Relaxed structures from a DFT study of an adlayer of N(CH3)2 on Al/Rh-terminated RhAl(110)

They can include metastable forms and reference structures, such as a clean host or a free molecule. Learned potentials proposed many of the starting structures, and made any amorphous part.

A slab (Al32C8H24N4Rh32), relaxed in rev-vdW-DF2 with the first 32 atoms held:
100
Lattice="10.3569 0 0 -3.4523 9.7646 0 0 0 25" pbc="T T F"
Rh 0.863 1.221 6
Al 3.452 1.221 6
Rh 6.042 1.221 6
Al 8.631 1.221 6
Al 0 3.662 6
Rh 2.589 3.662 6
Al 5.178 3.662 6
Rh 7.768 3.662 6
Rh -0.863 6.103 6
Al 1.726 6.103 6
Rh 4.315 6.103 6
Al 6.905 6.103 6
Al -1.726 8.544 6
Rh 0.863 8.544 6
Al 3.452 8.544 6
Rh 6.042 8.544 6
Al 0 0 8.114
Rh 2.589 0 8.114
Al 5.178 0 8.114
Rh 7.768 0 8.114
Rh -0.863 2.441 8.114
Al 1.726 2.441 8.114
Rh 4.315 2.441 8.114
Al 6.905 2.441 8.114
Al -1.726 4.882 8.114
Rh 0.863 4.882 8.114
Al 3.452 4.882 8.114
Rh 6.042 4.882 8.114
Rh -2.589 7.324 8.114
Al 0 7.324 8.114
Rh 2.589 7.324 8.114
Al 5.179 7.324 8.114
Rh 0.841 1.213 10.19
Al 3.474 1.236 10.227
Rh 6.041 1.243 10.19
Al 8.629 1.212 10.243
Al -0.007 3.636 10.227
Rh 7.783 3.638 10.206
Rh 2.617 3.655 10.206
Al 5.186 3.667 10.243
Rh -0.863 6.126 10.19
Al 1.724 6.095 10.243
Rh 4.294 6.096 10.19
Al 6.926 6.118 10.227
Al -1.719 8.549 10.243
Rh 0.878 8.52 10.207
Al 3.445 8.518 10.227
Rh 6.069 8.538 10.206
Rh 2.652 0.026 12.192
Rh 0.86 4.814 12.192
Rh 6.105 4.909 12.192
Rh 4.312 9.696 12.192
Al 5.219 0.035 12.284
Rh 9.527 2.311 12.321
Al 1.706 2.391 12.283
Rh 4.449 2.454 12.321
Al -1.685 4.918 12.283
Rh 2.622 7.194 12.322
Rh -2.456 7.336 12.321
Al 5.158 7.273 12.283
Al 6.969 2.479 12.583
Al 3.438 4.809 12.582
Al 0.064 7.361 12.583
Al 6.89 9.691 12.582
N 8.146 2.441 14.159
N 3.866 3.713 14.159
N 1.241 7.322 14.16
N -3.039 8.595 14.159
H 7.832 0.333 14.344
H 5.748 4.713 14.344
H 0.927 5.214 14.346
H -1.157 9.596 14.345
H 1.964 2.844 14.6
H 8.33 4.524 14.602
H 5.416 7.725 14.6
H 1.425 9.406 14.604
C 8.116 1.213 14.965
C 5.012 4.152 14.965
C 1.21 6.095 14.966
C -1.893 9.034 14.966
C 2.934 3.059 15.081
C 8.45 3.537 15.082
C 6.386 7.941 15.081
C 1.544 8.418 15.083
H 9.103 1.004 15.417
H 5.54 3.293 15.419
H 2.197 5.886 15.418
H -1.365 8.175 15.419
H 3.349 2.107 15.459
H -0.87 3.464 15.46
H 6.801 6.989 15.46
H 2.581 8.345 15.462
H 7.369 1.3 15.783
H 4.679 4.829 15.782
H 0.462 6.183 15.784
H -2.226 9.71 15.783
H 7.765 3.517 15.954
H 2.723 3.712 15.953
H 0.859 8.399 15.955
H 6.175 8.594 15.953

A slab (Al32C8H24N4Rh32), relaxed in rev-vdW-DF2 with the first 32 atoms held:
100
Lattice="10.3569 0 0 -3.4523 9.7646 0 0 0 25" pbc="T T F"
Rh 0.863 1.221 6
Al 3.452 1.221 6
Rh 6.042 1.221 6
Al 8.631 1.221 6
Al 0 3.662 6
Rh 2.589 3.662 6
Al 5.178 3.662 6
Rh 7.768 3.662 6
Rh -0.863 6.103 6
Al 1.726 6.103 6
Rh 4.315 6.103 6
Al 6.905 6.103 6
Al -1.726 8.544 6
Rh 0.863 8.544 6
Al 3.452 8.544 6
Rh 6.042 8.544 6
Al 0 0 8.114
Rh 2.589 0 8.114
Al 5.178 0 8.114
Rh 7.768 0 8.114
Rh -0.863 2.441 8.114
Al 1.726 2.441 8.114
Rh 4.315 2.441 8.114
Al 6.905 2.441 8.114
Al -1.726 4.882 8.114
Rh 0.863 4.882 8.114
Al 3.452 4.882 8.114
Rh 6.042 4.882 8.114
Rh -2.589 7.324 8.114
Al 0 7.324 8.114
Rh 2.589 7.324 8.114
Al 5.179 7.324 8.114
Rh 0.868 1.19 10.191
Al 3.48 1.245 10.247
Rh 6.023 1.217 10.206
Al 8.617 1.186 10.247
Al -0.002 3.654 10.225
Rh 2.587 3.681 10.205
Al 5.185 3.667 10.225
Rh 7.799 3.667 10.191
Rh -0.882 6.099 10.206
Al 1.713 6.069 10.247
Rh 4.321 6.072 10.191
Al 6.933 6.127 10.247
Al -1.719 8.549 10.225
Rh 0.894 8.55 10.191
Al 3.45 8.536 10.225
Rh 6.039 8.563 10.205
Rh 2.687 0.002 12.219
Rh 9.525 2.349 12.218
Rh 6.14 4.884 12.219
Rh 2.62 7.23 12.219
Al 1.776 2.379 12.255
Al 6.98 2.415 12.255
Rh 4.447 2.509 12.306
Rh 0.843 4.736 12.306
Al 0.075 7.298 12.256
Al 5.228 7.261 12.255
Rh -2.459 7.391 12.306
Rh 4.295 9.618 12.305
Al 5.188 0.106 12.608
Al 3.356 4.839 12.609
Al -1.717 4.988 12.608
Al 6.809 9.721 12.607
N 3.947 3.823 14.166
N -0.563 4.768 14.167
N -2.958 8.707 14.166
N 2.89 9.65 14.166
H 2.362 0.01 14.286
H 9.406 2.653 14.286
H 5.815 4.89 14.288
H 2.499 7.535 14.287
H 6.616 1.937 14.63
H 2.101 2.889 14.632
H -0.291 6.819 14.633
H 5.554 7.772 14.632
C -0.709 3.529 14.938
C 5.068 4.371 14.938
C 2.743 8.412 14.938
C -1.837 9.255 14.938
C 6.634 0.952 15.123
C 3.037 3.196 15.124
C -0.273 5.834 15.125
C 6.49 8.08 15.124
H 0.208 3.278 15.501
H 5.608 3.588 15.501
H 3.659 8.16 15.501
H -1.296 8.473 15.5
H 7.629 0.819 15.587
H 3.492 2.3 15.587
H 0.722 5.7 15.59
H 6.945 7.185 15.589
H 1.251 0.245 15.668
H 8.815 3.622 15.667
H 4.704 5.126 15.668
H 1.91 8.507 15.668
H 5.875 0.972 15.933
H 2.769 3.906 15.934
H -1.033 5.853 15.934
H 6.22 8.791 15.934

A slab (Al32C8H24N4Rh32), relaxed in rev-vdW-DF2 with the first 32 atoms held:
100
Lattice="10.3569 0 0 -3.4523 9.7646 0 0 0 25" pbc="T T F"
Rh 0.863 1.221 6
Al 3.452 1.221 6
Rh 6.042 1.221 6
Al 8.631 1.221 6
Al 0 3.662 6
Rh 2.589 3.662 6
Al 5.178 3.662 6
Rh 7.768 3.662 6
Rh -0.863 6.103 6
Al 1.726 6.103 6
Rh 4.315 6.103 6
Al 6.905 6.103 6
Al -1.726 8.544 6
Rh 0.863 8.544 6
Al 3.452 8.544 6
Rh 6.042 8.544 6
Al 0 0 8.114
Rh 2.589 0 8.114
Al 5.178 0 8.114
Rh 7.768 0 8.114
Rh -0.863 2.441 8.114
Al 1.726 2.441 8.114
Rh 4.315 2.441 8.114
Al 6.905 2.441 8.114
Al -1.726 4.882 8.114
Rh 0.863 4.882 8.114
Al 3.452 4.882 8.114
Rh 6.042 4.882 8.114
Rh -2.589 7.324 8.114
Al 0 7.324 8.114
Rh 2.589 7.324 8.114
Al 5.179 7.324 8.114
Rh 0.848 1.22 10.201
Al 3.445 1.198 10.231
Rh 6.071 1.223 10.193
Al 8.633 1.224 10.239
Al -0.007 3.639 10.231
Rh 2.618 3.664 10.193
Al 5.181 3.665 10.239
Rh 7.752 3.662 10.201
Rh -0.834 6.105 10.193
Al 1.729 6.106 10.239
Rh 4.3 6.103 10.201
Al 6.897 6.08 10.231
Al -1.724 8.548 10.239
Rh 0.848 8.544 10.201
Al 3.445 8.521 10.231
Rh 6.071 8.546 10.193
Rh 4.355 2.369 12.213
Rh 0.902 4.811 12.212
Rh -2.55 7.252 12.212
Rh 4.355 9.693 12.212
Rh 9.51 2.348 12.293
Al 1.748 2.422 12.281
Rh 6.057 4.789 12.293
Al -1.704 4.863 12.281
Rh 2.605 7.23 12.293
Al 5.201 7.304 12.281
Rh -0.848 9.672 12.293
Al 1.748 9.745 12.281
Al 0.056 0.019 12.576
Al 6.961 2.46 12.576
Al 3.508 4.901 12.576
Al 0.056 7.343 12.576
N 8.081 2.35 14.178
N 4.627 4.791 14.178
N 1.175 7.233 14.178
N -2.278 9.673 14.178
H 7.747 0.233 14.303
H 4.291 2.673 14.302
H 0.842 5.116 14.303
H -2.614 7.556 14.302
H 1.297 1.977 14.661
H 8.203 4.419 14.659
H 4.749 6.859 14.662
H 1.297 9.302 14.66
C 8.048 1.099 14.943
C 4.593 3.539 14.943
C 1.142 5.982 14.943
C -2.312 8.421 14.943
C 1.464 0.989 15.124
C 8.371 3.431 15.123
C 4.917 5.871 15.124
C 1.465 8.314 15.123
H 9.027 0.856 15.392
H 5.572 3.294 15.39
H 2.122 5.739 15.392
H -1.333 8.176 15.391
H 2.509 0.943 15.483
H -0.941 3.386 15.482
H 5.961 5.825 15.483
H 2.51 8.269 15.482
H 7.298 1.164 15.761
H 3.844 3.604 15.761
H 0.393 6.047 15.761
H 7.296 8.486 15.761
H 0.798 0.925 16.01
H 7.705 3.368 16.009
H 4.251 5.807 16.01
H 0.799 8.25 16.009

A slab (Al32C8H24N4Rh32), relaxed in rev-vdW-DF2 with the first 32 atoms held:
100
Lattice="10.3569 0 0 -3.4523 9.7646 0 0 0 25" pbc="T T F"
Rh 0.863 1.221 6
Al 3.452 1.221 6
Rh 6.042 1.221 6
Al 8.631 1.221 6
Al 0 3.662 6
Rh 2.589 3.662 6
Al 5.178 3.662 6
Rh 7.768 3.662 6
Rh -0.863 6.103 6
Al 1.726 6.103 6
Rh 4.315 6.103 6
Al 6.905 6.103 6
Al -1.726 8.544 6
Rh 0.863 8.544 6
Al 3.452 8.544 6
Rh 6.042 8.544 6
Al 0 0 8.114
Rh 2.589 0 8.114
Al 5.178 0 8.114
Rh 7.768 0 8.114
Rh -0.863 2.441 8.114
Al 1.726 2.441 8.114
Rh 4.315 2.441 8.114
Al 6.905 2.441 8.114
Al -1.726 4.882 8.114
Rh 0.863 4.882 8.114
Al 3.452 4.882 8.114
Rh 6.042 4.882 8.114
Rh -2.589 7.324 8.114
Al 0 7.324 8.114
Rh 2.589 7.324 8.114
Al 5.179 7.324 8.114
Rh 0.874 1.193 10.202
Al 3.449 1.195 10.245
Rh 6.053 1.193 10.202
Al 8.627 1.195 10.245
Al 0.004 3.659 10.228
Rh 2.591 3.687 10.194
Al 5.182 3.659 10.228
Rh 7.769 3.687 10.194
Rh -0.852 6.075 10.202
Al 1.722 6.078 10.245
Rh 4.327 6.075 10.202
Al 6.901 6.078 10.245
Al -1.723 8.541 10.228
Al 3.456 8.541 10.228
Rh 0.864 8.57 10.194
Rh 6.043 8.57 10.194
Rh -0.848 2.398 12.193
Rh 4.33 2.398 12.193
Rh -2.574 7.28 12.193
Rh 2.604 7.281 12.193
Al 1.788 2.41 12.255
Al 6.966 2.41 12.255
Rh 0.888 4.753 12.332
Rh 6.067 4.753 12.332
Al 0.062 7.292 12.256
Al 5.24 7.292 12.255
Rh -0.838 9.635 12.332
Rh 4.34 9.635 12.332
Al 5.161 0.041 12.616
Al 10.339 0.04 12.615
Al 3.435 4.923 12.616
Al 8.613 4.922 12.616
N -0.52 4.838 14.15
N -2.247 9.72 14.149
N 2.932 9.721 14.15
N 4.659 4.839 14.15
H -0.836 2.725 14.345
H 4.343 2.726 14.347
H -2.566 7.608 14.346
H 2.613 7.608 14.347
H 1.557 2.016 14.576
H 6.736 2.016 14.577
H -0.173 6.899 14.578
H 5.007 6.9 14.577
C -0.654 3.629 14.971
C 4.526 3.63 14.972
C -2.384 8.511 14.971
C 2.797 8.512 14.972
C 1.518 1.038 15.081
C 6.698 1.038 15.081
C -0.21 5.92 15.082
C 4.971 5.921 15.082
H 2.503 0.872 15.557
H 7.683 0.873 15.557
H 0.258 3.45 15.568
H 5.438 3.451 15.568
H 0.776 5.757 15.558
H 5.956 5.758 15.557
H -1.474 8.332 15.57
H 3.707 8.333 15.569
H 3.671 3.732 15.674
H 8.848 3.73 15.673
H 1.941 8.615 15.673
H 7.116 8.614 15.671
H 0.751 1.105 15.881
H 5.932 1.105 15.882
H -0.977 5.986 15.882
H 4.204 5.987 15.882

A slab (Al32C10H30N5Rh32), relaxed in rev-vdW-DF2 with the first 32 atoms held:
109
Lattice="10.3569 0 0 -3.4523 9.7646 0 0 0 25" pbc="T T F"
Rh 0.863 1.221 6
Al 3.452 1.221 6
Rh 6.042 1.221 6
Al 8.631 1.221 6
Al 0 3.662 6
Rh 2.589 3.662 6
Al 5.178 3.662 6
Rh 7.768 3.662 6
Rh -0.863 6.103 6
Al 1.726 6.103 6
Rh 4.315 6.103 6
Al 6.905 6.103 6
Al -1.726 8.544 6
Rh 0.863 8.544 6
Al 3.452 8.544 6
Rh 6.042 8.544 6
Al 0 0 8.114
Rh 2.589 0 8.114
Al 5.178 0 8.114
Rh 7.768 0 8.114
Rh -0.863 2.441 8.114
Al 1.726 2.441 8.114
Rh 4.315 2.441 8.114
Al 6.905 2.441 8.114
Al -1.726 4.882 8.114
Rh 0.863 4.882 8.114
Al 3.452 4.882 8.114
Rh 6.042 4.882 8.114
Rh -2.589 7.324 8.114
Al 0 7.324 8.114
Rh 2.589 7.324 8.114
Al 5.179 7.324 8.114
Rh 0.865 1.199 10.191
Al 3.486 1.223 10.247
Rh 6.019 1.225 10.171
Al 8.622 1.206 10.219
Al -0.001 3.659 10.215
Rh 2.614 3.669 10.203
Al 5.173 3.659 10.246
Rh 7.785 3.668 10.207
Rh -0.881 6.096 10.206
Al 1.732 6.104 10.246
Rh 4.291 6.095 10.203
Al 6.905 6.105 10.216
Rh 0.886 8.539 10.172
Al 3.419 8.54 10.247
Al -1.717 8.557 10.219
Rh 6.04 8.565 10.192
Rh 2.649 0.018 12.215
Rh 9.49 2.415 12.202
Rh 0.871 4.84 12.199
Rh 6.033 4.922 12.2
Rh -2.581 7.346 12.204
Rh 4.258 9.745 12.215
Al 1.746 2.434 12.253
Rh 4.427 2.43 12.318
Al 6.92 2.399 12.29
Rh 2.478 7.331 12.319
Al 5.16 7.327 12.254
Al -0.014 7.362 12.291
Al 0 -0.001 12.582
Al -1.727 4.882 12.629
Al 3.452 4.879 12.912
Al 1.728 9.763 13.068
N 4.001 3.513 14.211
N 2.902 6.244 14.211
H 5.746 4.74 14.365
H 1.157 5.016 14.363
N -3.443 9.738 14.445
N 8.636 4.864 14.492
H 2.082 0.208 14.593
H 9.088 2.815 14.611
H 4.841 9.517 14.605
H 2.119 2.665 14.697
H -2.176 6.907 14.653
H 4.787 7.081 14.699
C 5.182 3.98 14.957
C 1.72 5.777 14.956
N 1.735 9.762 14.952
C 3.129 2.787 15.129
C 3.777 6.966 15.13
C 1.197 0.067 15.248
H 6.779 1.358 15.185
H 5.883 3.173 15.201
H 1.019 6.583 15.2
H 0.147 8.398 15.196
H 3.523 1.782 15.347
C 8.954 3.696 15.277
C -2.031 6.016 15.303
H 3.388 7.973 15.346
C 5.73 9.653 15.255
C 6.084 0.76 15.791
H 9.022 0.815 15.844
H -0.453 3.814 15.845
H -2.085 8.907 15.838
C 0.843 8.999 15.797
H 4.871 4.465 15.904
H 2.03 5.29 15.903
H 7.385 5.883 15.881
H 1.146 0.909 15.971
H 8.161 3.46 16.02
H -1.228 6.242 16.038
H 5.779 8.812 15.979
H 3.015 3.34 16.083
H 3.886 6.413 16.085
H 6.692 0.099 16.447
H 5.532 1.441 16.473
H 1.4 8.321 16.477
H 0.237 9.66 16.454

A slab (Al32C10H30N5Rh32), relaxed in rev-vdW-DF2 with the first 32 atoms held:
109
Lattice="10.3569 0 0 -3.4523 9.7646 0 0 0 25" pbc="T T F"
Rh 0.863 1.221 6
Al 3.452 1.221 6
Rh 6.042 1.221 6
Al 8.631 1.221 6
Al 0 3.662 6
Rh 2.589 3.662 6
Al 5.178 3.662 6
Rh 7.768 3.662 6
Rh -0.863 6.103 6
Al 1.726 6.103 6
Rh 4.315 6.103 6
Al 6.905 6.103 6
Al -1.726 8.544 6
Rh 0.863 8.544 6
Al 3.452 8.544 6
Rh 6.042 8.544 6
Al 0 0 8.114
Rh 2.589 0 8.114
Al 5.178 0 8.114
Rh 7.768 0 8.114
Rh -0.863 2.441 8.114
Al 1.726 2.441 8.114
Rh 4.315 2.441 8.114
Al 6.905 2.441 8.114
Al -1.726 4.882 8.114
Rh 0.863 4.882 8.114
Al 3.452 4.882 8.114
Rh 6.042 4.882 8.114
Rh -2.589 7.324 8.114
Al 0 7.324 8.114
Rh 2.589 7.324 8.114
Al 5.179 7.324 8.114
Al 3.47 1.225 10.224
Rh 6.044 1.231 10.22
Al 8.623 1.218 10.223
Al 0 3.632 10.192
Rh 2.583 3.667 10.241
Al 5.182 3.659 10.233
Rh 7.755 3.655 10.192
Rh -0.895 6.122 10.152
Al 1.736 6.102 10.209
Rh 4.315 6.084 10.19
Al 6.894 6.108 10.241
Rh 0.896 8.541 10.172
Al -1.725 8.557 10.226
Al 3.429 8.551 10.243
Rh 6.051 8.554 10.194
Rh 0.879 1.21 10.273
Rh 4.296 2.443 12.214
Rh 9.457 2.456 12.215
Rh 0.758 4.885 12.155
Al 8.59 4.934 12.243
Al 5.155 7.299 12.242
Rh -0.715 9.73 12.208
Rh 4.301 9.758 12.212
Rh 5.965 4.901 12.274
Rh -2.528 7.345 12.281
Al 0.004 7.327 12.276
Rh 2.505 7.287 12.276
Al 10.342 0.019 12.467
Al 6.937 2.481 12.544
Al 3.429 4.89 12.538
Al 1.746 2.405 12.665
Al 1.803 9.737 12.964
N 6.546 3.648 14.095
N 2.831 5.857 14.126
N -3.073 8.737 14.056
H -0.66 2.259 14.236
H 0.889 4.915 14.155
H 4.624 2.76 14.252
H -1.04 9.345 14.267
N 1.45 2.251 14.521
H 8.479 4.438 14.547
H 5.242 8.411 14.47
H 4.769 6.357 14.744
H 7.395 0.979 14.797
C 1.57 5.532 14.797
N 2.11 9.678 14.831
C 5.341 3.345 14.869
C -1.863 8.884 14.856
C 0.12 2.405 15.045
C 7.514 4.217 15.033
C 6.214 8.423 14.99
H 1.014 6.43 15.108
C 3.741 6.398 15.128
H 3.336 1.649 15.232
H 4.831 4.256 15.207
H -1.518 7.897 15.22
H 0.478 8.449 15.337
H 3.493 7.438 15.387
C 6.729 0.45 15.502
H -0.086 3.405 15.482
H 7.138 5.159 15.474
H 6.38 7.453 15.495
C 2.431 2.162 15.582
H 1.758 4.917 15.698
H -2.04 9.533 15.732
H -0.107 1.653 15.832
H 5.573 2.735 15.76
C 1.27 9.031 15.816
H 6.148 9.207 15.77
H 7.722 3.504 15.857
H 2.731 3.147 15.996
H 3.873 9.411 15.98
H 3.7 5.796 16.06
H 6.453 1.141 16.326
H 2.031 1.583 16.438
H 1.853 8.339 16.458
H 0.794 9.764 16.504

A slab (Al32C10H30N5Rh32), relaxed in rev-vdW-DF2 with the first 32 atoms held:
109
Lattice="10.3569 0 0 -3.4523 9.7646 0 0 0 25" pbc="T T F"
Rh 0.863 1.221 6
Al 3.452 1.221 6
Rh 6.042 1.221 6
Al 8.631 1.221 6
Al 0 3.662 6
Rh 2.589 3.662 6
Al 5.178 3.662 6
Rh 7.768 3.662 6
Rh -0.863 6.103 6
Al 1.726 6.103 6
Rh 4.315 6.103 6
Al 6.905 6.103 6
Al -1.726 8.544 6
Rh 0.863 8.544 6
Al 3.452 8.544 6
Rh 6.042 8.544 6
Al 0 0 8.114
Rh 2.589 0 8.114
Al 5.178 0 8.114
Rh 7.768 0 8.114
Rh -0.863 2.441 8.114
Al 1.726 2.441 8.114
Rh 4.315 2.441 8.114
Al 6.905 2.441 8.114
Al -1.726 4.882 8.114
Rh 0.863 4.882 8.114
Al 3.452 4.882 8.114
Rh 6.042 4.882 8.114
Rh -2.589 7.324 8.114
Al 0 7.324 8.114
Rh 2.589 7.324 8.114
Al 5.179 7.324 8.114
Al 3.469 1.226 10.224
Rh 6.043 1.232 10.223
Al 8.624 1.217 10.222
Al 0 3.632 10.191
Rh 2.582 3.667 10.239
Al 5.181 3.66 10.233
Rh 7.754 3.655 10.192
Rh -0.895 6.121 10.152
Al 1.736 6.102 10.21
Rh 4.315 6.085 10.191
Al 6.893 6.107 10.242
Rh 0.897 8.541 10.172
Al -1.724 8.557 10.225
Al 3.43 8.551 10.243
Rh 6.052 8.553 10.194
Rh 0.878 1.21 10.273
Rh 4.289 2.446 12.215
Rh 9.456 2.457 12.213
Rh 0.759 4.883 12.154
Al 8.589 4.934 12.244
Al 5.156 7.299 12.243
Rh -0.713 9.73 12.209
Rh 4.305 9.758 12.211
Rh 5.96 4.9 12.276
Rh -2.522 7.345 12.28
Al 0.008 7.327 12.274
Rh 2.508 7.288 12.278
Al 10.342 0.016 12.47
Al 6.935 2.481 12.537
Al 3.422 4.891 12.546
Al 1.742 2.406 12.672
Al 1.803 9.734 12.964
N 6.535 3.634 14.094
N 2.827 5.86 14.134
N -3.051 8.727 14.053
H -0.673 2.278 14.23
H 4.61 2.744 14.239
H 0.863 4.963 14.161
H -1.025 9.371 14.253
N 1.436 2.263 14.526
H 5.277 8.355 14.483
H 8.459 4.44 14.555
H 7.487 0.874 14.691
C 1.558 5.562 14.804
H 4.77 6.339 14.757
C -1.838 8.893 14.844
N 2.142 9.693 14.825
C 5.33 3.319 14.863
C 0.103 2.412 15.044
C 7.497 4.203 15.038
C 6.252 8.378 14.993
C 3.742 6.384 15.141
H 1.024 6.475 15.113
H 4.82 4.224 15.218
H -1.474 7.911 15.203
H 3.319 1.671 15.252
C 6.808 0.427 15.441
H 3.5 7.424 15.411
H 0.465 8.569 15.426
H -0.103 3.408 15.491
H 7.11 5.136 15.489
H 6.443 7.402 15.477
C 2.409 2.18 15.594
H 5.56 2.69 15.742
H 1.731 4.944 15.707
H -2.019 9.537 15.723
H -0.131 1.651 15.82
H 6.18 9.146 15.788
H 7.712 3.484 15.855
C 1.309 9.114 15.857
H 3.913 9.38 15.948
H 2.703 3.168 16.009
H 3.696 5.774 16.067
H 6.601 1.18 16.231
H 2.007 1.6 16.448
H 1.878 8.401 16.489
H 4.358 0.121 16.551

A slab (Al32C10H30N5Rh32), relaxed in rev-vdW-DF2 with the first 32 atoms held:
109
Lattice="10.3569 0 0 -3.4523 9.7646 0 0 0 25" pbc="T T F"
Rh 0.863 1.221 6
Al 3.452 1.221 6
Rh 6.042 1.221 6
Al 8.631 1.221 6
Al 0 3.662 6
Rh 2.589 3.662 6
Al 5.178 3.662 6
Rh 7.768 3.662 6
Rh -0.863 6.103 6
Al 1.726 6.103 6
Rh 4.315 6.103 6
Al 6.905 6.103 6
Al -1.726 8.544 6
Rh 0.863 8.544 6
Al 3.452 8.544 6
Rh 6.042 8.544 6
Al 0 0 8.114
Rh 2.589 0 8.114
Al 5.178 0 8.114
Rh 7.768 0 8.114
Rh -0.863 2.441 8.114
Al 1.726 2.441 8.114
Rh 4.315 2.441 8.114
Al 6.905 2.441 8.114
Al -1.726 4.882 8.114
Rh 0.863 4.882 8.114
Al 3.452 4.882 8.114
Rh 6.042 4.882 8.114
Rh -2.589 7.324 8.114
Al 0 7.324 8.114
Rh 2.589 7.324 8.114
Al 5.179 7.324 8.114
Rh 0.862 1.204 10.183
Rh 6.018 1.206 10.202
Al 8.626 1.206 10.231
Al 5.173 3.645 10.21
Al -0.011 3.665 10.202
Rh 2.608 3.662 10.185
Rh 7.788 3.663 10.179
Rh -0.853 6.108 10.218
Al 1.709 6.108 10.221
Rh 4.316 6.08 10.175
Al 6.93 6.098 10.196
Al 3.445 8.546 10.229
Al -1.702 8.553 10.237
Rh 6.047 8.568 10.197
Al 3.47 1.207 10.295
Rh 0.863 8.555 10.266
Rh -0.849 2.428 12.215
Al 1.755 2.403 12.232
Al 6.956 2.416 12.238
Rh 0.861 4.823 12.187
Rh 6.093 4.869 12.167
Rh 2.657 7.24 12.198
Rh -2.529 7.264 12.195
Rh 4.43 2.475 12.302
Al 5.225 7.286 12.251
Rh -0.857 9.718 12.303
Rh 4.341 9.683 12.277
Al 10.321 0.034 12.518
Al 3.412 4.847 12.506
Al 0.062 7.322 12.627
Al 5.197 0.037 12.682
Al 8.61 4.879 12.797
N 3.888 3.898 14.125
H -2.356 7.399 14.131
H 5.764 4.921 14.234
N -2.622 9.546 14.201
N 3.077 9.744 14.169
H 9.29 2.599 14.267
H 1.041 5.222 14.347
N 0.596 7.283 14.436
H 3.284 7.638 14.448
H 6.379 2.068 14.556
H 2.005 3.084 14.584
N 8.512 4.529 14.651
C -2.802 8.22 14.767
H 0.778 1.756 14.91
C 5.004 4.442 14.894
H -0.068 9.22 14.93
H 6.491 7.98 14.962
C 3.512 8.584 14.966
C 6.626 1.127 15.072
C 2.967 3.287 15.074
C -1.127 3.372 15.098
C 1.042 6.067 15.08
H 4.601 8.629 15.143
C 0.765 0.737 15.296
H -0.081 3.571 15.405
H 7.18 5.959 15.44
C 0.334 8.317 15.419
H 7.641 1.209 15.496
H 3.364 2.336 15.473
H 5.529 3.668 15.479
H 2.074 6.142 15.477
H 4.649 5.22 15.604
H -2.267 8.111 15.724
C 7.955 5.257 15.766
H -0.17 0.613 15.883
H 5.909 1.018 15.913
H 2.764 3.966 15.927
H 0.385 5.784 15.926
H 1.615 0.61 15.994
H 8.726 2.878 15.952
H 1.227 8.595 16.002
H 3.028 8.574 15.96
H -0.408 7.965 16.164
H -1.649 5.83 16.348
H 7.48 4.557 16.484

A slab (Al32C12H36N6Rh32), relaxed in rev-vdW-DF2 with the first 32 atoms held:
118
Lattice="10.3569 0 0 -3.4523 9.7646 0 0 0 25" pbc="T T F"
Rh 0.863 1.221 6
Al 3.452 1.221 6
Rh 6.042 1.221 6
Al 8.631 1.221 6
Al 0 3.662 6
Rh 2.589 3.662 6
Al 5.178 3.662 6
Rh 7.768 3.662 6
Rh -0.863 6.103 6
Al 1.726 6.103 6
Rh 4.315 6.103 6
Al 6.905 6.103 6
Al -1.726 8.544 6
Rh 0.863 8.544 6
Al 3.452 8.544 6
Rh 6.042 8.544 6
Al 0 0 8.114
Rh 2.589 0 8.114
Al 5.178 0 8.114
Rh 7.768 0 8.114
Rh -0.863 2.441 8.114
Al 1.726 2.441 8.114
Rh 4.315 2.441 8.114
Al 6.905 2.441 8.114
Al -1.726 4.882 8.114
Rh 0.863 4.882 8.114
Al 3.452 4.882 8.114
Rh 6.042 4.882 8.114
Rh -2.589 7.324 8.114
Al 0 7.324 8.114
Rh 2.589 7.324 8.114
Al 5.179 7.324 8.114
Rh 0.857 1.238 10.164
Al 8.637 1.228 10.246
Rh 6.031 1.256 10.209
Rh 2.597 3.637 10.155
Al 5.175 3.65 10.241
Rh 7.782 3.624 10.203
Rh -0.866 6.125 10.175
Al 1.708 6.102 10.233
Rh 4.317 6.133 10.206
Al 6.91 6.113 10.235
Rh 0.861 8.521 10.168
Al 3.452 8.537 10.23
Rh 6.047 8.516 10.207
Al 3.428 1.231 10.257
Al 0.017 3.635 10.253
Al -1.708 8.542 10.255
Al 0.044 0.007 12.249
Rh 2.578 0.02 12.244
Al -1.688 4.87 12.221
Rh 0.872 4.851 12.218
Al 3.413 4.857 12.213
Rh 6.054 4.865 12.171
Al 1.687 9.745 12.215
Rh 4.306 9.759 12.177
Rh -0.777 2.355 12.325
Rh 4.216 2.5 12.318
Rh -2.524 7.273 12.289
Rh 2.509 7.364 12.262
Al 5.135 7.32 12.832
Al 6.835 2.435 12.866
Al -0.016 7.273 12.93
Al 1.745 2.555 13.222
N 8.318 2.579 14.15
N 3.661 7.121 14.131
N 6.601 7.394 14.134
N 5.37 2.172 14.2
H 3.917 5.012 14.274
H 4.921 0.081 14.385
H 8.04 0.519 14.423
H 6.86 5.332 14.38
H -1.554 4.624 14.482
H 6.449 9.465 14.496
H 5.626 4.192 14.714
H 3.37 9.124 14.691
C 3.48 5.863 14.823
N -0.027 7.17 14.807
H 1.283 0.478 14.902
C 4.902 1.022 14.957
C 8.258 1.413 15.026
C 8.747 3.665 15.014
H 0.523 5.163 15.024
H 2.418 5.675 14.971
C 6.871 6.245 14.987
C 6.577 8.524 15.041
H -0.612 9.145 14.997
N 1.75 2.489 15.131
C 3.237 8.127 15.101
C 5.318 3.257 15.176
H 3.862 1.189 15.266
H 2.172 7.99 15.34
H -0.598 3.452 15.393
H 9.21 1.257 15.548
H 7.867 6.339 15.45
H 4.302 3.375 15.576
C 0.246 6.032 15.639
C -0.334 8.299 15.633
H -2.859 8.573 15.633
C 1.407 1.213 15.699
H 7.475 1.534 15.8
H 3.991 5.869 15.81
H 6.122 6.159 15.803
H 5.733 8.443 15.752
H 5.519 0.861 15.866
H 8.062 3.794 15.877
H 5.986 3.042 16.036
H 2.304 4.352 16.006
H 3.81 8.035 16.047
H 0.48 1.256 16.312
C 1.961 3.359 16.271
H -0.63 5.755 16.268
H -1.168 8.087 16.336
H 0.52 8.607 16.281
H 2.194 0.849 16.394
H 1.067 6.237 16.36
H 1.03 3.469 16.872
H 2.709 2.917 16.965
